Relaxed point defects in Fr2Mo2O7 (P-1)

Each is one defect in a periodic cell, named by the atoms that it adds and removes. Nearby atoms may have rearranged, and its site needn't be the most stable one. Unless it was free, the lattice is the bulk crystal's, which may come from another functional.

F in place of one O atom (FFr12Mo12O41, charge +1), loosely relaxed in r2SCAN:
66
Lattice="-8.0245 3.95 7.3382 -8.3129 4.106 -7.3062 -8.3567 -8.5142 0.1236" pbc="T T T"
Mo -7.411 2.846 -5.836
Fr -15.305 -1.392 -5.15
Fr -11.33 1.032 -5.109
O -14.358 1.705 -4.918
O -10.173 -1.875 -4.799
O -8.19 4.034 -4.849
O -11.565 4.157 -4.738
O -4.938 -0.237 -2.518
O -16.48 -0.086 -2.541
O -13.14 -0.352 -2.433
O -8.413 -0.012 -2.447
O -10.452 -6.245 -2.28
O -14.718 -2.684 -2.322
O -18.509 1.875 -2.287
O -10.347 2.043 -2.286
O -14.597 5.732 -2.319
Fr -17.84 -3.361 -2.054
Fr -13.381 2.871 -2.117
Fr -13.528 -5.583 -1.924
Fr -9.571 -3.099 -1.772
Mo -17.259 1.012 -1.454
Mo -13.813 -1.544 -1.386
Mo -5.556 -1.452 -1.445
Mo -9.14 1.164 -1.402
Mo -21.97 -1.652 -1.324
O -8.06 -5.994 -0.861
O -7.975 2.328 -0.851
O -4.245 -2.389 -0.796
O -16.142 2.189 -0.835
O -12.293 5.948 -0.786
O -12.53 -2.44 -0.641
O -14.924 -0.826 0.038
O -6.552 -0.723 0.01
O -18.025 0.055 0.007
O -1.728 0.551 -0.017
O -22.98 -0.897 0.116
O -9.967 0.302 0.082
F -20.124 1.446 0.796
O -12.305 1.959 0.888
O -12.404 -6.344 0.986
O -16.81 -2.825 1.014
O -16.563 5.574 0.99
O -8.528 -2.658 1.135
Mo -15.852 -1.493 1.503
Mo -10.993 1.015 1.529
Mo -2.691 1.268 1.469
Mo -7.294 -1.512 1.578
Mo -18.651 0.636 1.736
Fr -15.077 2.89 2.218
Fr -6.937 2.854 2.176
Fr -11.27 4.916 2.227
Fr -11.388 -3.313 2.284
O -16.876 -0.213 2.311
O -10.009 2.111 2.447
O -14.204 5.99 2.425
O -10.064 -6.107 2.459
O -14.719 -2.103 2.625
O -7.919 -0.295 2.637
O -11.613 -0.21 2.583
O -19.561 -0.358 2.775
O -13.065 -4.56 4.877
O -16.581 -4.388 4.906
O -14.565 1.392 4.984
Fr -9.334 0.924 5.27
Fr -13.208 -1.434 5.372
Mo -17.279 -3.19 5.942

F in place of one O atom (FFr12Mo12O41, charge -1), loosely relaxed in r2SCAN:
66
Lattice="-8.0245 3.95 7.3382 -8.3129 4.106 -7.3062 -8.3567 -8.5142 0.1236" pbc="T T T"
Mo -7.445 2.792 -5.795
Fr -15.416 -0.966 -5.203
Fr -11.509 1.028 -5.162
O -8.219 4.016 -4.846
O -18.326 -1.997 -4.688
O -11.457 4.124 -4.591
O -13.303 -0.36 -2.651
O -4.755 -0.254 -2.627
O -8.372 -0.085 -2.481
O -14.793 -2.748 -2.384
O -16.496 -0.186 -2.356
O -10.376 -6.34 -2.275
O -14.544 5.63 -2.277
Fr -9.526 -3.174 -2.182
Fr -13.24 2.752 -2.001
Fr -13.422 -5.631 -1.932
Fr -17.723 -3.721 -1.878
O -10.286 1.728 -1.583
Mo -13.828 -1.586 -1.537
Mo -5.421 -1.387 -1.47
Mo -17.29 1.03 -1.411
Mo -21.933 -1.743 -1.28
Mo -8.786 0.903 -1.106
O -12.458 -2.468 -0.938
O -8.014 -6.006 -0.836
O -16.148 2.213 -0.848
O -7.693 2.237 -0.761
O -12.234 5.874 -0.759
O -4.108 -2.291 -0.731
O -6.444 -0.464 -0.255
O -14.753 -0.905 -0.007
O -18.2 0.254 0.065
O -1.68 0.598 0.092
O -22.94 -1.011 0.166
O -9.792 0.11 0.475
O -8.884 -2.418 0.718
O -12.306 1.834 0.851
O -20.545 1.865 0.918
Mo -7.957 -0.964 1.023
O -16.629 5.56 1.014
O -16.77 -2.81 1.083
O -12.336 -6.359 1.159
Mo -15.592 -1.614 1.538
Mo -19.177 0.986 1.532
Mo -10.977 1.038 1.643
Mo -2.614 1.26 1.623
F -6.415 -2.116 1.706
Fr -11.394 -3.266 2.199
Fr -6.896 2.896 2.224
Fr -11.223 5.068 2.191
Fr -15.099 2.761 2.277
O -18.205 2.147 2.377
O -14.402 -2.421 2.511
O -16.329 -0.342 2.454
O -8.037 -0.025 2.484
O -10.064 2.268 2.471
O -14.282 5.909 2.496
O -19.709 -0.23 2.643
O -11.599 -0.077 2.82
O -13.05 -4.632 4.933
O -10.146 -2.239 4.923
O -14.44 1.389 5.028
O -16.491 -4.482 5.067
Fr -9.331 0.92 5.23
Fr -13.226 -1.388 5.301
Mo -17.221 -3.233 6.018

F in place of one O atom (FFr12Mo12O41, atomic moments summing to 0.9 μB), loosely relaxed in r2SCAN:
66
Lattice="-8.0245 3.95 7.3382 -8.3129 4.106 -7.3062 -8.3567 -8.5142 0.1236" pbc="T T T"
Mo -7.434 2.825 -5.826
Fr -15.237 -1.421 -5.088
Fr -11.365 0.882 -5.121
O -14.387 1.7 -4.963
O -10.109 -1.855 -4.774
O -16.508 -4.478 -4.693
O -11.565 4.141 -4.745
O -4.93 -0.232 -2.554
O -16.47 -0.139 -2.49
O -8.337 0.009 -2.476
O -10.406 -6.289 -2.272
O -13.184 -0.319 -2.346
O -10.291 2.048 -2.321
O -14.634 5.691 -2.328
O -14.73 -2.678 -2.236
Fr -13.372 2.839 -2.147
Fr -13.463 -5.526 -2.021
Fr -17.821 -3.304 -2.016
Fr -9.582 -3.102 -1.881
Mo -5.546 -1.446 -1.483
Mo -17.265 1.009 -1.446
Mo -9.066 1.191 -1.442
Mo -22.002 -1.693 -1.337
Mo -13.844 -1.521 -1.296
O -16.139 2.207 -0.852
O -7.904 2.369 -0.912
O -8.033 -6.001 -0.823
O -4.227 -2.358 -0.816
O -12.317 5.901 -0.826
O -12.537 -2.403 -0.569
O -6.557 -0.722 -0.034
O -18.052 0.114 -0.025
O -1.688 0.533 0.004
O -22.983 -0.942 0.123
O -14.937 -0.824 0.126
O -9.874 0.343 0.061
F -20.214 1.695 0.889
O -12.24 1.959 0.858
O -12.386 -6.367 0.963
O -16.637 5.611 0.991
O -16.796 -2.907 1.072
O -8.55 -2.649 1.075
Mo -7.314 -1.511 1.526
Mo -10.91 1.046 1.507
Mo -2.679 1.251 1.471
Mo -15.89 -1.533 1.586
Mo -18.744 0.66 1.769
Fr -15.128 2.805 2.148
Fr -6.904 2.9 2.162
Fr -11.288 4.978 2.177
Fr -11.38 -3.3 2.297
O -16.96 -0.321 2.365
O -9.948 2.165 2.421
O -14.26 5.904 2.416
O -10.065 -6.121 2.47
O -19.771 -0.429 2.64
O -7.938 -0.287 2.578
O -11.508 -0.182 2.568
O -14.732 -2.106 2.726
O -13.104 -4.604 4.857
O -16.501 -4.413 4.956
O -10.176 -2.237 4.963
O -14.533 1.374 4.952
Fr -9.345 0.863 5.251
Fr -13.156 -1.474 5.456
Mo -17.23 -3.212 5.968

F in place of one O atom (FFr12Mo12O41, charge +1), loosely relaxed in HSE06:
66
Lattice="-8.0245 3.95 7.3382 -8.3129 4.106 -7.3062 -8.3567 -8.5142 0.1236" pbc="T T T"
Mo -7.356 2.809 -5.824
Fr -15.349 -1.399 -5.126
Fr -11.312 1.06 -5.117
O -14.358 1.677 -4.89
O -16.465 -4.483 -4.767
O -10.164 -1.898 -4.795
O -11.595 4.182 -4.79
O -4.909 -0.255 -2.457
O -16.539 -0.078 -2.538
O -13.122 -0.381 -2.372
O -8.512 -0.017 -2.431
O -10.456 -6.214 -2.313
O -14.676 -2.7 -2.327
O -10.362 2.082 -2.308
O -14.534 5.718 -2.329
Fr -17.793 -3.363 -2.09
Fr -13.384 2.841 -2.095
Fr -13.526 -5.608 -1.905
Fr -9.523 -3.098 -1.785
Mo -17.292 1.048 -1.49
Mo -13.768 -1.603 -1.371
Mo -5.497 -1.499 -1.432
Mo -9.191 1.192 -1.419
Mo -21.899 -1.703 -1.327
O -8.086 -5.99 -0.896
O -16.162 2.197 -0.882
O -7.991 2.311 -0.898
O -4.187 -2.435 -0.822
O -12.218 5.899 -0.835
O -12.486 -2.511 -0.673
O -14.883 -0.916 0.05
O -6.503 -0.82 0.017
O -18.077 0.141 -0.015
O -1.807 0.656 -0.03
O -22.892 -0.999 0.129
O -10.032 0.399 0.079
F -20.143 1.488 0.846
O -12.353 2.01 0.943
O -12.468 -6.28 1.039
O -16.84 -2.799 1.046
O -16.53 5.571 1.025
O -8.519 -2.645 1.176
Mo -15.85 -1.499 1.513
Mo -11.043 1.063 1.538
Mo -2.756 1.325 1.467
Mo -7.263 -1.538 1.594
Mo -18.66 0.658 1.716
O -16.858 -0.193 2.236
Fr -6.979 2.868 2.197
Fr -11.277 4.925 2.226
Fr -11.404 -3.28 2.272
Fr -15.09 2.884 2.26
O -10.117 -6.094 2.465
O -11.645 -0.182 2.548
O -10.062 2.125 2.471
O -14.195 5.951 2.465
O -7.852 -0.294 2.611
O -14.752 -2.099 2.652
O -19.528 -0.375 2.717
O -13.026 -4.586 4.913
O -16.661 -4.388 4.942
O -10.205 -2.196 4.978
O -14.505 1.383 4.98
Fr -9.29 0.935 5.263
Fr -13.229 -1.465 5.366
Mo -17.323 -3.156 5.932

F in place of one O atom (FFr12Mo12O41, atomic moments summing to 0.9 μB), loosely relaxed in HSE06:
66
Lattice="-8.0245 3.95 7.3382 -8.3129 4.106 -7.3062 -8.3567 -8.5142 0.1236" pbc="T T T"
Mo -7.382 2.785 -5.825
Fr -15.277 -1.421 -5.068
Fr -11.336 0.897 -5.124
O -14.376 1.677 -4.923
O -10.093 -1.874 -4.79
O -11.6 4.168 -4.793
O -16.427 -4.487 -4.743
O -4.902 -0.247 -2.492
O -16.545 -0.132 -2.493
O -8.44 0.008 -2.444
O -10.407 -6.264 -2.305
O -13.172 -0.342 -2.286
O -10.315 2.088 -2.335
O -14.576 5.68 -2.341
O -14.683 -2.693 -2.242
Fr -17.774 -3.294 -2.054
Fr -13.378 2.813 -2.125
Fr -13.463 -5.555 -2.002
Fr -9.534 -3.096 -1.908
Mo -5.487 -1.495 -1.472
Mo -17.297 1.046 -1.482
Mo -9.123 1.225 -1.448
Mo -21.931 -1.746 -1.343
Mo -13.798 -1.577 -1.283
O -8.055 -6.003 -0.856
O -16.151 2.216 -0.906
O -7.928 2.361 -0.949
O -12.252 5.838 -0.879
O -4.171 -2.413 -0.849
O -12.491 -2.466 -0.6
O -18.1 0.205 -0.06
O -6.502 -0.824 -0.021
O -1.769 0.633 -0.008
O -22.899 -1.044 0.127
O -14.894 -0.91 0.139
O -9.95 0.444 0.064
F -20.242 1.727 0.948
O -12.297 2.024 0.912
O -12.452 -6.302 1.016
O -16.605 5.607 1.006
O -16.811 -2.882 1.094
O -8.532 -2.636 1.128
Mo -7.274 -1.537 1.549
Mo -10.972 1.106 1.517
Mo -2.747 1.308 1.468
Mo -15.874 -1.543 1.597
Mo -18.766 0.675 1.748
Fr -15.163 2.799 2.173
Fr -6.951 2.908 2.188
Fr -11.286 4.993 2.174
Fr -11.383 -3.262 2.293
O -16.914 -0.324 2.336
O -10.009 2.188 2.447
O -14.256 5.86 2.445
O -10.121 -6.108 2.476
O -11.55 -0.143 2.534
O -19.743 -0.451 2.593
O -7.861 -0.284 2.557
O -14.751 -2.114 2.739
O -13.061 -4.634 4.889
O -10.188 -2.197 4.925
O -14.477 1.369 4.944
O -16.581 -4.418 4.994
Fr -9.301 0.868 5.236
Fr -13.169 -1.508 5.463
Mo -17.273 -3.182 5.959

F in place of one O atom (FFr12Mo12O41, charge -1), loosely relaxed in HSE06:
66
Lattice="-8.0245 3.95 7.3382 -8.3129 4.106 -7.3062 -8.3567 -8.5142 0.1236" pbc="T T T"
Mo -7.354 2.712 -5.822
Fr -15.223 -1.436 -5.055
Fr -11.391 0.941 -5.124
O -14.407 1.728 -4.863
O -11.672 4.152 -4.804
O -16.336 -4.568 -4.685
O -10.359 -1.876 -4.605
O -13.111 -0.316 -2.369
O -4.785 -0.119 -2.417
O -8.481 0.027 -2.422
O -14.58 5.649 -2.363
O -10.399 -6.311 -2.28
O -16.966 -0.237 -2.263
O -10.363 2.109 -2.347
O -14.645 -2.656 -2.217
Fr -13.482 -5.516 -2.077
Fr -17.734 -3.24 -1.99
Fr -9.424 -3.211 -2.011
Fr -13.493 2.757 -2.027
Mo -21.927 -1.79 -1.354
Mo -5.403 -1.382 -1.441
Mo -17.606 1.108 -1.369
Mo -9.177 1.252 -1.447
Mo -13.632 -1.58 -1.335
O -7.98 2.388 -0.947
O -12.258 5.776 -0.894
O -8.064 -6.074 -0.801
O -12.283 -2.494 -0.781
O -4.104 -2.325 -0.821
O -16.337 2.189 -0.835
O -6.42 -0.734 0.025
O -18.562 0.535 0.042
O -1.774 0.547 0.002
O -22.89 -1.098 0.126
O -10.014 0.499 0.074
O -14.572 -0.913 0.164
F -20.589 2.092 0.592
O -12.34 2.115 0.9
O -12.416 -6.307 0.976
O -8.45 -2.636 1.012
O -16.628 5.589 1.009
O -16.674 -2.759 1.155
Mo -7.259 -1.506 1.529
Mo -11.04 1.17 1.519
Mo -2.753 1.261 1.459
Mo -15.396 -1.719 1.661
Mo -19.401 0.982 1.838
Fr -15.378 2.639 2.133
Fr -11.163 5.172 2.099
Fr -6.947 2.83 2.151
Fr -11.198 -3.295 2.271
O -14.237 5.723 2.392
O -10.092 -6.189 2.469
O -14.233 -2.708 2.45
O -7.952 -0.28 2.505
O -11.653 -0.088 2.504
O -10.064 2.219 2.47
O -20.103 -0.382 2.647
O -15.952 -0.536 2.766
O -13.035 -4.684 4.891
O -10.327 -2.064 4.88
O -14.397 1.515 4.948
O -16.557 -4.455 5.001
Fr -13.295 -1.445 5.212
Fr -9.324 0.856 5.239
Mo -17.273 -3.244 5.981
